Relaxed surfaces of Mg4ZrN4 (P-1)

Miller indices refer to the conventional cell with roughly a = 5.6 Å, b = 5.7 Å, c = 8.5 Å, alpha = 70.5°, beta = 81.1°, gamma = 67.4°. A slab's termination, or an adsorbate's site, needn't be the most stable one. Unless it was free, the lattice is the bulk crystal's, which may come from another functional.

A (10-1) slab with O added as an adsorbate (16 Mg, 16 N, 1 O and 4 Zr atoms), relaxed in r2SCAN with the first 19 atoms held:
37
Lattice="5.6392 0 0 -0.6884 9.5652 0 0 0 22.9807" pbc="T T F"
Mg 1.812 7.091 6.357
N 1.017 8.903 6.674
N 0.82 5.366 6.756
Mg 1.042 1.201 6.852
Mg 4.537 5.687 7.235
Mg 3.485 0.141 7.399
N 3.577 7.524 7.356
N 2.585 2.131 7.724
Zr 1.822 4.103 8.012
Zr -0.326 8.351 8.117
N 5.336 0.791 8.458
Mg 4.369 2.699 8.871
N 3.507 4.921 8.949
Mg 2.604 6.992 9.225
Mg 1.509 1.688 9.615
N 0.532 7.216 9.614
N 0.694 3.64 9.676
Mg -0.338 5.419 10.004
Mg 4.646 0.402 10.477
N 3.501 2.113 10.641
Mg 2.737 4.088 10.818
N 3.074 8.16 11.065
Mg 0.929 8.43 11.332
N 0.793 0.865 11.457
Mg -0.08 2.974 11.764
N 4.733 5.013 12.054
Zr 2.622 1.637 12.362
N 2.823 9.012 12.427
N 1.811 3.525 12.644
Zr 4.005 6.937 12.597
Mg 0.949 5.29 13.106
Mg 5.33 0.333 13.159
N -0.053 8.004 13.307
O 4.37 2.155 13.504
Mg 3.502 4.183 13.597
N 2.635 6.153 13.921
Mg 1.742 7.915 14.03

A (10-1) slab with O added as an adsorbate (16 Mg, 16 N, 1 O and 4 Zr atoms), relaxed in r2SCAN with the first 19 atoms held:
37
Lattice="5.6392 0 0 -0.6884 9.5652 0 0 0 22.9807" pbc="T T F"
Mg 1.812 7.091 6.357
N 1.017 8.903 6.674
N 0.82 5.366 6.756
Mg 1.042 1.201 6.852
Mg 4.537 5.687 7.235
Mg 3.485 0.141 7.399
N 3.577 7.524 7.356
N 2.585 2.131 7.724
Zr 1.822 4.103 8.012
Zr -0.326 8.351 8.117
N 5.336 0.791 8.458
Mg 4.369 2.699 8.871
N 3.507 4.921 8.949
Mg 2.604 6.992 9.225
Mg 1.509 1.688 9.615
N 0.532 7.216 9.614
N 0.694 3.64 9.676
Mg -0.338 5.419 10.004
Mg 4.646 0.402 10.477
N 3.596 2.132 10.8
Mg 2.786 4.035 10.9
N 3.089 8.205 10.95
Mg 1 8.315 11.257
N 0.821 0.803 11.414
Mg -0.122 3.076 11.577
N 4.529 4.916 12.029
N 2.921 9.006 12.355
Zr 2.373 1.521 12.499
Zr 3.881 6.913 12.481
N 1.67 3.543 12.721
N 0.059 7.577 13.015
Mg 0.776 5.539 13.105
Mg -0.623 9.503 13.21
Mg 3.193 4.469 13.649
N 2.565 6.325 13.951
Mg 1.699 8.181 14.049
O 1.745 0.49 14.185

A (10-1) slab (16 Mg, 16 N and 4 Zr atoms), relaxed in r2SCAN with the first 19 atoms held:
36
Lattice="5.6392 0 0 -0.6884 9.5652 0 0 0 22.9807" pbc="T T F"
Mg 1.812 7.091 6.357
N 1.017 8.903 6.674
N 0.82 5.366 6.756
Mg 1.042 1.201 6.852
Mg 4.537 5.687 7.235
Mg 3.485 0.141 7.399
N 3.577 7.524 7.356
N 2.585 2.131 7.724
Zr 1.822 4.103 8.012
Zr -0.326 8.351 8.117
N 5.336 0.791 8.458
Mg 4.369 2.699 8.871
N 3.507 4.921 8.949
Mg 2.604 6.992 9.225
Mg 1.509 1.688 9.615
N 0.532 7.216 9.614
N 0.694 3.64 9.676
Mg -0.338 5.419 10.004
Mg 4.646 0.402 10.477
N 3.615 2.182 10.806
Mg 2.799 4.133 10.867
N 3.087 8.17 10.868
Mg 1.015 8.394 11.257
N 0.802 0.9 11.532
Mg -0.062 3.122 11.61
N 4.61 5.03 12.023
Zr 3.945 7.035 12.365
Zr 2.486 1.718 12.469
N 1.723 3.69 12.756
Mg 0.823 5.68 13.083
N 0.042 7.864 13.126
Mg 5.41 0.136 13.248
Mg 3.266 4.621 13.63
N 3.488 0.456 13.727
N 2.603 6.485 13.808
Mg 1.807 8.297 14.126

A (10-1) slab with S added as an adsorbate (16 Mg, 16 N, 1 S and 4 Zr atoms), relaxed in r2SCAN with the first 19 atoms held:
37
Lattice="5.6392 0 0 -0.6884 9.5652 0 0 0 22.9807" pbc="T T F"
Mg 1.812 7.091 6.357
N 1.017 8.903 6.674
N 0.82 5.366 6.756
Mg 1.042 1.201 6.852
Mg 4.537 5.687 7.235
Mg 3.485 0.141 7.399
N 3.577 7.524 7.356
N 2.585 2.131 7.724
Zr 1.822 4.103 8.012
Zr -0.326 8.351 8.117
N 5.336 0.791 8.458
Mg 4.369 2.699 8.871
N 3.507 4.921 8.949
Mg 2.604 6.992 9.225
Mg 1.509 1.688 9.615
N 0.532 7.216 9.614
N 0.694 3.64 9.676
Mg -0.338 5.419 10.004
Mg 4.646 0.402 10.477
N 3.596 2.171 10.797
Mg 2.794 4.163 10.854
N 3.084 8.169 10.943
Mg 1.01 8.382 11.26
N 0.82 0.894 11.518
Mg -0.088 3.125 11.657
N 4.615 5.036 12.01
Zr 2.474 1.783 12.448
Zr 3.961 6.989 12.42
N 1.724 3.718 12.662
Mg 0.869 5.63 13.067
Mg 5.488 0.145 13.234
N 0.07 7.86 13.152
Mg 3.314 4.476 13.68
N 3.465 0.42 13.818
N 2.637 6.411 13.865
Mg 1.792 8.193 14.211
S 4.296 1.902 14.502

A (10-1) slab with S added as an adsorbate (16 Mg, 16 N, 1 S and 4 Zr atoms), relaxed in r2SCAN with the first 19 atoms held:
37
Lattice="5.6392 0 0 -0.6884 9.5652 0 0 0 22.9807" pbc="T T F"
Mg 1.812 7.091 6.357
N 1.017 8.903 6.674
N 0.82 5.366 6.756
Mg 1.042 1.201 6.852
Mg 4.537 5.687 7.235
Mg 3.485 0.141 7.399
N 3.577 7.524 7.356
N 2.585 2.131 7.724
Zr 1.822 4.103 8.012
Zr -0.326 8.351 8.117
N 5.336 0.791 8.458
Mg 4.369 2.699 8.871
N 3.507 4.921 8.949
Mg 2.604 6.992 9.225
Mg 1.509 1.688 9.615
N 0.532 7.216 9.614
N 0.694 3.64 9.676
Mg -0.338 5.419 10.004
Mg 4.646 0.402 10.477
N 3.598 2.138 10.783
Mg 2.8 4.065 10.888
N 3.069 8.214 10.971
Mg 0.987 8.316 11.294
N 0.816 0.807 11.448
Mg -0.102 3.088 11.579
N 4.544 4.918 12.026
Zr 2.405 1.569 12.437
N 2.904 9.019 12.392
Zr 3.881 6.91 12.491
N 1.691 3.563 12.654
N 0.051 7.601 13.05
Mg 0.785 5.529 13.084
Mg 4.932 9.518 13.267
Mg 3.199 4.431 13.666
N 2.569 6.28 13.932
Mg 1.702 8.085 14.149
S 1.813 0.77 14.84

A (10-1) slab (16 Mg, 16 N and 4 Zr atoms), relaxed in HSE06+D4 with the first 19 atoms held:
36
Lattice="5.6392 0 0 -0.6884 9.5652 0 0 0 22.9807" pbc="T T F"
Mg 1.812 7.091 6.357
N 1.017 8.903 6.674
N 0.82 5.366 6.756
Mg 1.042 1.201 6.852
Mg 4.537 5.687 7.235
Mg 3.485 0.141 7.399
N 3.577 7.524 7.356
N 2.585 2.131 7.724
Zr 1.822 4.103 8.012
Zr -0.326 8.351 8.117
N 5.336 0.791 8.458
Mg 4.369 2.699 8.871
N 3.507 4.921 8.949
Mg 2.604 6.992 9.225
Mg 1.509 1.688 9.615
N 0.532 7.216 9.614
N 0.694 3.64 9.676
Mg -0.338 5.419 10.004
Mg 4.646 0.402 10.477
N 3.616 2.182 10.796
Mg 2.8 4.128 10.846
N 3.094 8.171 10.846
Mg 1.029 8.399 11.234
N 0.808 0.904 11.519
Mg -0.058 3.134 11.588
N 4.619 5.036 12.001
Zr 3.957 7.036 12.32
Zr 2.484 1.726 12.443
N 1.729 3.691 12.729
Mg 0.831 5.682 13.029
N 0.036 7.864 13.09
Mg 5.403 0.13 13.221
Mg 3.266 4.633 13.579
N 3.48 0.458 13.679
N 2.605 6.492 13.739
Mg 1.807 8.292 14.062

A (10-1) slab with O added as an adsorbate (16 Mg, 16 N, 1 O and 4 Zr atoms), relaxed in HSE06+D4 with the first 19 atoms held:
37
Lattice="5.6392 0 0 -0.6884 9.5652 0 0 0 22.9807" pbc="T T F"
Mg 1.812 7.091 6.357
N 1.017 8.903 6.674
N 0.82 5.366 6.756
Mg 1.042 1.201 6.852
Mg 4.537 5.687 7.235
Mg 3.485 0.141 7.399
N 3.577 7.524 7.356
N 2.585 2.131 7.724
Zr 1.822 4.103 8.012
Zr -0.326 8.351 8.117
N 5.336 0.791 8.458
Mg 4.369 2.699 8.871
N 3.507 4.921 8.949
Mg 2.604 6.992 9.225
Mg 1.509 1.688 9.615
N 0.532 7.216 9.614
N 0.694 3.64 9.676
Mg -0.338 5.419 10.004
Mg 4.646 0.402 10.477
N 3.499 2.109 10.627
Mg 2.731 4.077 10.795
N 3.076 8.168 11.046
Mg 0.927 8.439 11.304
N 0.8 0.868 11.443
Mg -0.076 2.972 11.741
N 4.742 5.02 12.037
Zr 2.625 1.64 12.335
N 2.823 9.004 12.383
N 1.815 3.514 12.616
Zr 4.01 6.941 12.556
Mg 5.326 0.328 13.125
Mg 0.955 5.279 13.057
N -0.066 8.011 13.273
O 4.36 2.142 13.47
Mg 3.499 4.194 13.546
N 2.63 6.157 13.852
Mg 1.735 7.907 13.963
